Relaxed structures: amorphous SiO2/HfO2 with an oxide layer of 75% Sn and 25% Tl

Each slab has the added oxide between SiO2 below and HfO2 above. Learned potentials melted, quenched and relaxed it. DFT then relaxed only its middle, for up to 12 steps.

A slab (Hf24O109Si24Sn6Tl2), relaxed in r2SCAN:
165
Lattice="10.5 0 0 0 10.5 0 0 0 29" pbc="T T F"
O 7.487 4.775 5.023
O 4.785 4.361 5.132
O 6.222 2.207 5.295
O 2.153 3.563 5.492
O 9.976 4.324 5.457
O 9.567 6.902 5.488
Si 6.265 3.812 5.581
O 1.538 8.068 5.708
O 0.274 1.742 5.782
Si 8.825 5.439 5.786
O 8.296 1.01 5.949
O 9.984 9.557 5.877
O 6.051 10.086 5.855
Si 0.625 3.317 6.026
Si 3.409 4.463 6.015
O 2.889 5.972 6.037
O 4.306 8.141 6.112
Si 10.488 8.053 6.226
Si 6.728 1.001 6.279
Si 9.77 0.587 6.37
Si 2.859 7.511 6.477
Si 5.507 8.925 6.858
O 6.395 3.799 7.202
O 8.242 5.737 7.272
O 6.797 7.999 7.296
O 3.838 4.085 7.549
O 0.604 3.731 7.581
O 6.477 1.127 7.907
O 0.049 7.833 7.878
O 9.853 0.628 7.977
Si 7.15 6.618 8.089
O 2.609 7.785 8.06
Si 5.287 4.387 8.211
O 4.895 9.647 8.177
O 5.663 5.964 8.277
Si 1.286 8.281 8.804
O 1.525 9.876 8.834
Si 5.401 0.473 8.918
Si 0.451 0.506 9.161
Si 0.396 3.322 9.187
O 4.232 1.515 9.33
O 1.227 1.922 9.343
O 5.634 3.696 9.619
O 7.749 6.961 9.557
O 9.4 2.935 9.823
O 0.944 7.694 10.246
O 6.104 0.055 10.28
Si 4.512 2.775 10.329
O 0.893 4.416 10.294
O 3.273 3.791 10.402
O 10.17 0.11 10.518
Si 7.499 7.331 11.102
Si 2.165 4.5 11.33
Sn 9.355 1.659 11.364
O 7.614 8.899 11.438
O 6.021 6.784 11.534
O 2.365 6.08 11.664
Si 1.617 7.513 11.693
Si 6.756 10.248 11.701
O 4.986 2.277 11.778
O 2.611 8.783 11.885
O 8.635 6.623 12.029
O 7.71 0.978 12.145
O 2.149 3.651 12.734
O 4.55 4.884 12.731
Si 5.306 6.264 12.884
O 0.491 7.518 12.857
O 5.663 10.01 12.878
O 10.426 1.75 12.985
Tl 7.961 4.002 13.243
Sn 3.797 9.594 13.183
O 3.061 1.032 13.343
Sn 3.977 2.992 13.303
Si 9.486 7.13 13.334
O 4.505 7.552 13.664
O 6.401 6.035 14.093
O 8.817 8.369 14.109
Hf 1.14 0.898 14.242
O 9.531 5.821 14.312
O 2.489 9.566 14.797
O 5.091 2.965 14.935
O 10.414 10.354 15.359
Hf 5.433 7.079 15.542
O 1.552 2.193 15.631
O 7.925 4.001 15.81
O 6.616 8.729 15.933
Hf 8.908 9.256 15.875
O 4.635 10.472 15.9
O 4.239 5.373 15.979
O 7.505 0.534 16.22
Si 3.299 9.521 16.217
Sn 9.073 5.638 16.256
Hf 6.023 3.891 16.407
O 3.837 8.018 16.44
Si 6.133 10.195 16.448
O 0.524 4.753 16.546
O 6.831 6.15 16.701
Sn 2.431 5.512 16.791
O 9.412 7.543 16.759
Sn 0.856 2.737 17.329
O 2.481 10.018 17.493
O 6.296 2.41 17.802
O 2.525 3.85 17.896
O 9.137 10.023 18.031
O 6.082 10.218 18.092
O 9.54 2.52 18.168
O 5.572 4.722 18.336
O 8.763 5.291 18.28
Hf 7.828 1.094 18.395
Hf 6.905 6.261 18.734
O 1.64 1.717 18.945
O 5.186 7.436 19.108
Tl 2.922 6.872 19.175
O 1.01 8.37 19.313
Hf 2.056 10.201 19.41
O 7.721 7.906 19.569
Hf 9.152 3.919 19.699
Hf 9.526 8.975 19.662
Hf 5.81 3.352 19.75
Hf 5.85 9.171 19.803
O 7.671 2.467 19.929
Hf 2.512 3.382 19.911
O 4.163 2.339 20.036
O 0.551 4.443 20.124
O 3.952 9.973 20.171
O 7.558 10.366 20.195
O 3.77 5.007 20.273
O 7.358 4.991 20.298
O 0.243 10.488 20.329
O 2.224 3.776 21.905
O 5.727 3.773 21.904
O 9.222 3.775 21.903
O 2.229 9.026 21.91
O 5.722 9.024 21.903
O 9.224 9.024 21.906
O 2.224 1.054 22.102
O 5.722 1.053 22.102
O 9.224 1.051 22.1
O 2.225 6.304 22.1
O 5.725 6.302 22.098
O 9.225 6.303 22.1
Hf 0.474 5.191 22.387
Hf 3.974 5.19 22.386
Hf 7.474 5.19 22.387
Hf 0.474 10.441 22.391
Hf 3.973 10.439 22.391
Hf 7.472 10.44 22.388
Hf 2.224 2.527 23.49
Hf 5.724 2.527 23.491
Hf 9.223 2.528 23.488
Hf 2.226 7.775 23.492
Hf 5.725 7.776 23.488
Hf 9.225 7.776 23.491
O 0.473 1.382 23.915
O 3.972 1.38 23.917
O 7.474 1.381 23.913
O 0.471 3.823 23.861
O 3.975 3.822 23.862
O 7.474 3.824 23.864
O 0.475 6.63 23.914
O 3.976 6.629 23.913
O 7.475 6.631 23.912
O 0.473 9.072 23.866
O 3.977 9.071 23.868
O 7.471 9.073 23.863

A slab (Hf24O109Si24Sn6Tl2), relaxed in r2SCAN:
165
Lattice="10.5 0 0 0 10.5 0 0 0 29" pbc="T T F"
O 8.751 1.072 5.226
O 0.899 1.515 5.342
O 9.747 3.645 5.433
O 7.981 8.925 5.503
O 6.188 0.344 5.703
O 9.071 6.394 5.71
O 3.649 1.097 5.757
Si 9.928 2.061 5.813
Si 7.746 10.481 5.943
O 7.373 4.471 6.082
Si 8.949 4.845 6.215
Si 2.13 1.106 6.341
Si 8.864 7.868 6.385
O 10.311 8.581 6.464
Si 5.07 1.144 6.556
O 5.533 2.681 6.722
O 1.906 10.106 6.917
Si 6.373 3.944 7.232
O 9.815 1.931 7.442
O 8.029 0.079 7.548
O 2.064 2.247 7.474
O 5.334 5.141 7.573
Si 0.784 9.171 7.601
O 9.45 4.824 7.772
O 8.181 7.773 7.869
O 4.922 0.519 8.056
O 1.421 7.861 8.286
Si 9.256 0.728 8.381
O 7.304 3.575 8.526
O 10.433 10.126 8.613
O 3.167 4.187 8.723
Si 4.35 5.271 8.842
Si 2.384 2.801 8.938
O 3.718 6.763 8.921
Si 8.476 4.572 9.049
O 1.092 5.617 9.286
Si 2.114 6.887 9.323
O 7.707 5.898 9.507
Si 8.011 7.467 9.47
Si 4.567 0.792 9.623
O 3.301 1.766 9.729
O 8.882 1.249 9.852
O 1.122 3.079 9.881
O 5.267 4.855 10.073
O 9.429 4.219 10.296
Si 0.525 4.51 10.339
O 6.748 8.098 10.329
O 5.82 1.545 10.351
O 9.3 7.815 10.424
O 4.113 10.001 10.526
O 2.231 7.269 10.885
Si 8.969 0.983 11.454
Si 5.099 4.951 11.652
Si 6.157 2.071 11.85
O 0.981 5.077 11.784
O 8.637 9.937 11.766
Si 6.435 7.739 11.908
O 3.522 5.092 11.972
Si 2.232 6.101 12.032
Si 9.204 8.425 11.964
O 10.421 1.269 12.08
O 7.736 1.836 12.118
O 5.855 6.263 12.149
O 5.742 3.587 12.219
Sn 4.045 10.069 12.487
O 7.892 7.699 12.734
O 5.482 8.786 12.674
O 5.15 1.217 12.841
O 2.459 1.674 12.936
O 10.48 8.285 12.875
Si 0.848 1.603 13.395
O 2.263 6.902 13.38
O 0.267 2.979 13.924
O 9.55 5.831 14.207
O 0.731 0.41 14.517
Sn 3.787 1.971 14.504
O 6.909 5.174 14.515
Sn 0.591 7.211 14.52
O 3.578 10.367 14.457
Tl 7.796 10.371 14.996
Tl 3.7 5.523 15.062
Hf 7.849 6.802 15.068
O 5.511 2.503 15.197
Sn 10.303 4.285 15.289
O 1.324 5.534 15.406
O 2.522 2.901 15.641
O 2.042 8.14 15.617
O 9.483 8.146 15.607
O 6.254 7.846 15.704
O 8.618 3.24 15.876
Hf 6.649 3.921 15.94
Sn 1.939 10.096 15.85
O 8.42 6.016 16.919
O 3.056 0.754 17.07
O 0.305 3.805 17.275
O 6.032 5.33 17.347
O 8.016 0.635 17.39
O 3.891 8.948 17.409
O 0.759 9.317 17.369
O 0.42 1.374 17.52
O 3.765 6.444 17.483
Hf 2.119 2.614 17.611
Hf 5.553 7.743 17.583
O 0.543 6.637 17.711
Sn 9.407 7.779 17.68
Hf 9.116 2.378 17.777
O 6.997 3.008 17.856
O 4.235 3.241 17.933
Hf 2.249 7.781 17.92
O 7.52 8.361 17.963
Si 5.612 2.849 18.701
Hf 7.421 5.293 18.935
Hf 3.882 10.399 18.937
O 2.144 4.139 19
Hf 0.328 5.121 19.026
O 5.662 9.416 19.025
Hf 7.62 10.12 19.037
Hf 0.55 0.027 19.06
O 9.076 3.997 19.091
Hf 3.981 5.183 19.055
O 9.486 9.206 19.177
O 2.272 1.389 19.434
O 5.546 1.4 19.392
O 5.715 6.634 19.449
O 2.256 9.274 19.371
O 9.242 1.261 19.535
O 9.128 6.516 19.452
O 2.331 6.556 19.557
O 5.749 4.08 19.741
O 0.467 0.177 21.142
O 3.969 0.172 21.14
O 7.473 0.17 21.14
O 0.475 5.427 21.147
O 3.967 5.42 21.144
O 7.468 5.421 21.142
O 0.47 2.705 21.333
O 3.97 2.698 21.337
O 7.472 2.697 21.336
O 3.97 7.947 21.338
O 7.472 7.947 21.337
O 0.472 7.953 21.336
Hf 2.218 1.586 21.622
Hf 5.72 1.584 21.624
Hf 9.222 1.585 21.625
Hf 2.22 6.834 21.631
Hf 5.72 6.833 21.627
Hf 9.222 6.836 21.626
Hf 0.471 4.17 22.728
Hf 3.969 4.169 22.727
Hf 7.471 4.169 22.726
Hf 0.471 9.423 22.726
Hf 3.971 9.42 22.724
Hf 7.472 9.42 22.725
O 2.219 0.215 23.095
O 5.72 0.213 23.096
O 9.219 0.213 23.1
O 2.221 5.464 23.107
O 5.719 5.462 23.1
O 9.218 5.463 23.098
O 2.218 3.021 23.151
O 5.721 3.021 23.15
O 9.222 3.021 23.153
O 2.221 8.274 23.154
O 5.721 8.272 23.151
O 9.222 8.272 23.153

A slab (Hf24O109Si24Sn6Tl2), relaxed in r2SCAN:
165
Lattice="10.5 0 0 0 10.5 0 0 0 30" pbc="T T F"
O 8.5 3.417 5.228
O 6.526 1.433 5.746
Si 7.221 2.867 6.147
O 3.839 0.305 6.316
O 5.876 3.805 6.36
Si 9.366 3.855 6.617
Si 5.399 0.698 6.712
O 0.466 3.497 6.837
O 9.153 5.465 6.769
O 6.089 9.77 6.98
O 1.533 9.385 7.167
Si 2.679 0.043 7.463
O 8.234 2.994 7.499
O 3.312 3.668 7.46
O 7.688 7.738 7.558
O 1.906 1.447 7.695
Si 4.943 3.433 7.671
Si 1.785 3.06 7.762
O 5.182 1.82 7.902
Si 8.811 6.591 7.89
O 10.291 7.312 8.082
Si 6.584 8.789 8.147
Si 1.046 8.331 8.345
O 2.461 7.602 8.789
O 5.242 8.067 8.77
O 3.459 9.999 8.809
O 5.672 4.279 8.85
O 8.081 5.749 9.088
O 7.314 9.8 9.196
O 1.367 3.552 9.258
Si 3.756 8.474 9.341
O 0.505 9.265 9.559
Si 6.811 4.975 9.783
O 9.235 0.619 10.214
Si 7.72 0.138 10.514
O 1.194 1.13 10.51
O 6.659 1.348 10.632
O 7.566 3.827 10.603
Si 0.13 10.415 10.618
Si 1.09 2.74 10.655
O 10.141 3.34 10.902
O 6.006 5.866 10.893
O 3.58 8.536 10.976
O 4.332 0.533 11.274
O 4.878 3.142 11.526
Si 5.45 1.657 11.643
Si 8.761 3.598 11.619
O 7.732 9.831 11.898
O 1.982 3 11.987
O 0.112 9.712 12.107
Si 4.012 9.673 12.058
Sn 5.061 4.952 12.368
O 3.044 5.302 12.386
O 8.391 2.304 12.477
O 8.953 4.888 12.605
O 5.229 9.083 12.949
Si 2.213 4.117 13.125
Tl 1.801 7.526 13.141
O 5.845 1.269 13.244
Sn 9.065 9.436 13.329
O 3.072 10.138 13.36
O 8.087 7.761 13.563
O 0.79 4.517 13.788
O 5.079 6.365 13.768
O 5.864 3.774 13.973
Si 9.679 4.747 14.054
Hf 7.644 2.024 14.233
Sn 6.273 7.842 14.155
O 3.205 3.688 14.375
Sn 4.628 0.14 14.558
O 8.861 0.447 14.586
O 8.853 3.592 14.841
O 9.603 6.161 14.811
Si 4.67 3.518 15.036
O 10.14 8.767 15.138
O 6.296 9.732 15.201
O 4.622 1.931 15.61
Si 10.102 7.281 15.824
O 1.185 6.903 16.077
O 6.2 7.356 16.149
O 7.248 2.05 16.229
O 10.34 1.95 16.152
O 4.088 9.743 16.363
Hf 10.064 0.091 16.548
O 5.134 4.231 16.462
O 1.553 10.404 16.687
Hf 8.947 2.923 17.146
O 9.034 4.854 17.115
O 8.248 9.49 17.105
O 9.312 7.29 17.279
Hf 6.163 9.241 17.27
O 3.302 5.844 17.401
Sn 5.27 6.149 17.409
Si 2.792 9.728 17.382
Sn 5.636 2.33 17.47
Si 1.954 6.73 17.49
O 2.368 8.241 17.954
O 6.156 0.521 18.281
O 9.417 1.15 18.331
O 4.902 8 18.338
O 7.127 3.257 18.392
Si 8.844 8.525 18.375
O 3.972 2.521 18.531
O 0.94 6.026 18.523
O 10.312 9.282 18.558
O 6.792 5.948 18.673
Hf 9.538 5.492 18.825
O 3.389 10.304 18.787
O 10.024 3.537 19.115
O 7.3 8.76 19.155
Tl 2.732 4.501 19.805
O 9.161 7.424 19.766
Hf 3.607 1.342 20.111
Hf 10.181 1.777 20.061
Hf 7.025 0.423 20.196
O 1.741 2.058 20.237
Hf 3.711 8.531 20.193
Hf 6.891 3.633 20.33
Hf 0.447 8.592 20.401
O 5.624 2.035 20.503
Hf 6.915 6.857 20.455
O 2.021 7.443 20.5
O 8.239 2.087 20.609
O 8.39 5.136 20.682
O 5.555 5.016 20.82
O 1.806 10.017 20.792
O 5.07 10.172 20.77
O 8.956 10.228 20.795
O 5.165 7.481 20.887
O 0.028 3.574 22.419
O 3.526 3.567 22.421
O 7.022 3.57 22.424
O 0.027 8.824 22.42
O 3.527 8.818 22.412
O 7.027 8.822 22.416
O 3.528 0.845 22.615
O 7.029 0.849 22.609
O 0.028 0.85 22.607
O 0.025 6.101 22.618
O 3.526 6.092 22.608
O 7.028 6.097 22.611
Hf 1.774 4.982 22.903
Hf 5.277 4.978 22.902
Hf 8.777 4.984 22.905
Hf 1.777 10.232 22.898
Hf 5.278 10.232 22.899
Hf 8.778 10.233 22.899
Hf 0.029 2.317 24.001
Hf 3.527 2.315 24.005
Hf 7.028 2.315 24.005
Hf 0.028 7.571 24.005
Hf 3.528 7.566 23.996
Hf 7.028 7.568 24
O 1.776 1.167 24.427
O 5.28 1.169 24.426
O 8.778 1.167 24.427
O 1.773 3.609 24.377
O 5.273 3.611 24.381
O 8.779 3.609 24.375
O 1.779 6.42 24.429
O 5.277 6.419 24.422
O 8.775 6.421 24.433
O 1.779 8.861 24.371
O 5.276 8.86 24.37
O 8.777 8.863 24.373

A slab (Hf24O109Si24Sn6Tl2), relaxed in r2SCAN:
165
Lattice="10.5 0 0 0 10.5 0 0 0 29" pbc="T T F"
O 1.021 2.878 5.195
O 8.848 3.365 5.175
O 9.662 0.844 5.325
O 8.934 8.699 5.322
O 3.728 3.622 5.36
O 1.872 5.429 5.381
O 8.555 5.945 5.404
O 5.6 1.878 5.663
Si 10.038 2.383 5.715
O 6.349 4.383 5.656
Si 2.183 3.877 5.79
Si 7.954 4.515 5.921
O 3.03 7.819 6.009
Si 5.149 3.364 6.108
Si 9.135 7.288 6.123
Si 8.817 10.15 6.057
O 4.617 9.996 6.177
O 7.244 10.468 6.174
Si 1.817 6.752 6.337
O 0.26 7.228 6.301
Si 5.798 0.552 6.553
Si 4.233 8.568 6.844
O 5.679 7.827 7.039
O 10.024 2.492 7.342
O 2.139 3.711 7.411
O 8.171 4.303 7.536
O 8.223 7.359 7.482
O 9.385 9.998 7.558
O 4.959 3.397 7.736
O 2.187 6.271 7.848
O 5.723 0.973 8.135
Si 6.803 7.678 8.208
Si 9.48 3.697 8.284
O 0.044 4.913 8.387
Si 1.66 4.864 8.443
O 3.749 8.803 8.358
O 1.15 9.013 8.355
Si 10.202 9.527 8.839
Si 5.281 2.334 8.914
O 6.313 6.44 9.147
O 6.869 9.003 9.126
Si 2.472 8.961 9.299
O 10.453 0.486 9.598
O 9.142 2.915 9.648
O 3.988 1.953 9.813
O 9.533 8.493 9.818
O 6.378 2.855 9.984
O 1.897 4.605 10.007
O 2.731 10.253 10.221
Si 9.405 1.437 10.341
O 4.352 4.926 10.348
O 2.511 7.744 10.384
O 7.994 0.595 10.472
Si 5.624 5.938 10.499
Si 6.937 9.856 10.503
Si 3.965 0.618 10.758
O 5.422 10.412 10.754
Tl 9.887 6.628 11.029
Si 2.966 4.714 11.201
O 6.728 5.068 11.295
O 5.018 7.195 11.369
Si 6.544 3.458 11.484
Si 3.412 7.445 11.703
O 10.067 1.914 11.754
O 7.32 8.89 11.766
O 2.769 3.483 12.209
O 2.801 6.013 12.173
O 3.658 1.037 12.288
O 7.766 2.881 12.327
O 5.286 3.144 12.437
O 3.357 8.586 12.81
Si 3.874 2.514 12.901
Si 9.262 2.698 12.921
O 9.784 4.16 13.406
Sn 6.999 8.099 13.48
O 7.564 6.245 13.556
O 9.283 1.642 14.155
O 6.19 0.568 14.39
O 3.779 2.42 14.5
O 8.432 8.982 14.545
O 5.427 8.119 14.697
Sn 3.124 8.754 14.736
O 1.171 8.898 14.688
Sn 8.755 5.271 14.761
Sn 8.053 0.433 15
O 9.872 6.61 15.63
Hf 5.022 1.487 15.766
Tl 1.206 3.178 15.833
O 8.701 3.686 15.882
O 3.354 7.137 15.921
Hf 10.249 8.515 15.911
O 3.522 10.279 15.92
O 5.91 3.15 16.352
Sn 5.362 7.04 16.406
O 7.104 6.021 16.473
O 9.354 10.327 16.455
O 7.037 0.968 16.811
Hf 7.614 3.088 17.375
O 1.251 8.459 17.504
O 1.364 1.3 17.719
O 4.449 5.674 17.659
O 6.498 8.349 17.687
O 4.242 1.288 17.753
O 1.405 5.192 17.772
O 9.125 8.295 17.886
Hf 2.6 6.765 18.044
Hf 2.731 10.348 17.995
O 3.87 8.524 18.071
Hf 8.04 10.207 18.125
Sn 7.939 6.649 18.24
O 8.825 1.687 18.418
O 8.781 4.79 18.355
O 6.381 3.308 19.095
Hf 0.134 1.353 19.288
Hf 0.098 5.112 19.296
Hf 5.088 4.949 19.446
Hf 0.128 8.481 19.421
Hf 5.271 8.559 19.437
O 6.427 10.368 19.382
Hf 5.172 1.613 19.461
O 6.409 6.576 19.536
O 1.321 10.105 19.585
O 0.348 3.24 19.713
O 1.277 6.865 19.654
O 9.237 10.129 19.814
O 3.955 3.26 19.931
O 3.857 6.673 19.898
O 9.225 6.797 19.894
O 3.93 10.335 19.873
O 10.322 1.496 21.531
O 5.073 4.997 21.549
O 10.323 4.991 21.535
O 5.076 8.493 21.549
O 10.323 8.496 21.532
O 5.075 1.499 21.55
O 2.547 1.495 21.737
O 7.794 1.492 21.734
O 2.549 4.991 21.74
O 7.794 4.993 21.728
O 2.55 8.496 21.739
O 7.795 8.492 21.725
Hf 3.665 3.243 22.036
Hf 8.912 3.243 22.012
Hf 3.666 6.744 22.033
Hf 8.913 6.743 22.012
Hf 3.664 10.246 22.032
Hf 8.911 10.242 22.011
Hf 1.071 1.492 23.12
Hf 6.33 1.491 23.132
Hf 1.075 4.99 23.122
Hf 6.33 4.992 23.129
Hf 1.074 8.494 23.12
Hf 6.332 8.49 23.127
O 5.036 3.247 23.509
O 7.478 3.244 23.545
O 10.28 3.242 23.487
O 2.221 6.743 23.549
O 5.035 6.744 23.509
O 7.479 6.743 23.543
O 10.281 6.744 23.487
O 5.035 10.246 23.504
O 7.478 10.237 23.546
O 10.279 10.248 23.486
O 2.222 3.24 23.557
O 2.22 10.243 23.553

A slab (Hf24O109Si24Sn6Tl2), relaxed in r2SCAN:
165
Lattice="10.5 0 0 0 10.5 0 0 0 29" pbc="T T F"
O 0.058 4.29 5.023
O 0.013 8.662 5.015
O 9.067 2.102 5.132
O 8.322 10.027 5.094
O 1.52 6.485 5.266
O 8.272 7.332 5.289
O 6.614 1.457 5.413
O 2.605 4.09 5.388
O 2.578 8.879 5.355
O 8.034 4.657 5.485
Si 9.26 3.594 5.692
Si 1.286 8.006 5.743
Si 9.034 8.709 5.665
Si 8.101 0.973 5.768
Si 1.323 4.971 5.763
O 4.821 10.1 5.778
O 4.25 2.17 5.872
O 4.728 7.453 5.909
O 4.949 4.838 6.211
Si 3.943 8.838 6.205
Si 5.319 1.043 6.268
Si 3.852 3.66 6.301
Si 8.076 6.075 6.292
Si 5.199 6.271 6.915
O 6.773 6.34 7.176
O 9.481 3.463 7.309
O 9.126 8.83 7.289
O 8.233 0.871 7.391
O 1.112 4.947 7.391
O 9.29 6.03 7.374
O 1.049 8.034 7.356
O 3.565 8.89 7.784
O 5.707 0.946 7.859
O 3.523 3.583 7.861
Si 10.117 4.784 8.013
Si 10.39 8.672 8.292
O 4.507 6.543 8.363
Si 7.152 0.854 8.61
O 1.491 1.993 8.637
O 0.315 10.141 8.819
Si 2.638 3.164 9.121
Si 3.689 8.707 9.378
Si 0.561 1.037 9.566
O 7.235 2.194 9.552
O 10.114 4.721 9.598
O 10.051 7.763 9.555
O 7.39 10.105 9.617
O 2.448 4.72 9.655
Si 3.571 5.945 9.671
O 9.71 1.805 9.914
O 2.783 7.407 9.862
O 3.332 10.178 9.977
O 5.107 8.384 10.15
O 3.422 2.324 10.279
Si 8.388 2.245 10.697
O 4.596 5.449 10.826
Si 2.944 0.918 10.949
O 1.319 0.828 10.984
Si 9.836 7.793 11.146
Si 9.773 4.801 11.181
Si 7.603 10.023 11.235
O 8.552 3.697 11.393
O 9.225 6.323 11.503
O 8.752 8.934 11.559
O 8.016 1.031 11.754
Si 5.159 8.444 11.772
O 0.742 8.124 11.872
O 6.232 9.662 12.03
O 0.51 4.526 12.12
O 3.547 8.741 12.255
O 3.48 0.945 12.473
O 2.562 6.311 12.498
O 5.622 7.186 12.643
Si 2.131 7.815 12.65
Sn 4.375 5.562 12.814
O 0.235 2.348 13.583
Sn 3.084 10.207 13.936
Tl 6.428 1.63 14.014
Sn 1.164 4.163 13.975
O 3.185 4.169 13.984
O 5.705 4.585 14.022
Tl 7.97 5.651 14.004
O 1.962 8.53 14.117
O 4.906 9.878 14.581
O 1.016 5.953 14.867
O 4.045 6.634 14.965
Sn 0.012 1.48 15.311
O 2.037 0.509 15.378
O 8.589 0.737 15.447
O 6.824 7.24 15.519
Sn 4.458 4.718 15.645
Sn 5.088 8.264 15.683
O 0.872 3.297 15.881
Hf 1.856 6.943 16.355
O 3.757 3.129 16.65
O 3.361 8.516 16.731
O 0.329 0.729 17.079
O 6.122 1.861 17.118
O 5.879 5.013 17.121
Hf 7.621 0.361 17.224
O 3.228 5.534 17.198
O 6.293 9.165 17.156
O 8.421 5.048 17.332
O 0.883 8.506 17.277
Hf 7.237 6.704 17.369
Hf 2.135 10.226 17.398
Hf 1.809 3.837 17.588
O 0.808 5.674 17.61
O 8.596 2.072 17.835
Hf 7.244 3.512 17.95
O 4.073 0.051 18.21
O 2.292 1.781 18.167
Hf 4.356 2.08 18.235
O 8.853 7.29 18.372
O 9.019 10.112 18.372
O 0.17 3.449 18.719
O 5.743 7.11 18.707
Hf 10.27 1.439 18.914
Hf 4.432 5.459 19.104
Hf 9.859 5.452 19.086
Hf 10.222 8.632 19.069
Hf 5.315 9.168 19.116
O 5.597 3.419 19.239
O 1.185 10.167 19.338
O 6.596 0.11 19.355
O 3.032 3.879 19.416
O 8.095 4.06 19.681
O 0.581 7.047 19.809
O 3.27 6.667 19.958
O 8.954 1.24 20.506
O 0.954 1.759 20.716
O 3.956 9.523 20.659
O 0.566 4.887 20.826
O 8.884 6.093 20.891
O 9.056 8.924 20.947
O 5.467 5.307 21.007
O 6.372 8.681 21.088
Hf 2.261 0.13 21.288
Hf 1.975 3.476 21.253
Hf 6.959 3.788 21.274
Hf 7.401 0.027 21.356
O 6.264 1.867 21.428
Hf 1.867 6.737 21.51
O 1.409 8.706 21.625
O 3.288 2.026 21.78
Hf 7.539 7.21 22.036
Hf 9.958 1.712 22.198
O 8.592 3.207 22.32
O 2.903 4.932 22.259
Hf 9.747 5.02 22.416
Hf 4.747 8.847 22.491
O 7.469 5.283 22.722
O 3.45 7.26 22.717
Hf 10.132 8.99 22.657
O 0.779 0.262 22.809
O 0.555 3.4 22.841
Hf 4.757 5.52 22.822
O 8.781 0.168 22.864
Hf 4.874 1.617 22.861
O 0.33 6.68 22.902
O 3.552 10.409 23.021
O 6.065 10.428 22.982
O 5.204 3.567 23.336
O 5.835 7.233 23.255
O 8.598 7.968 23.428
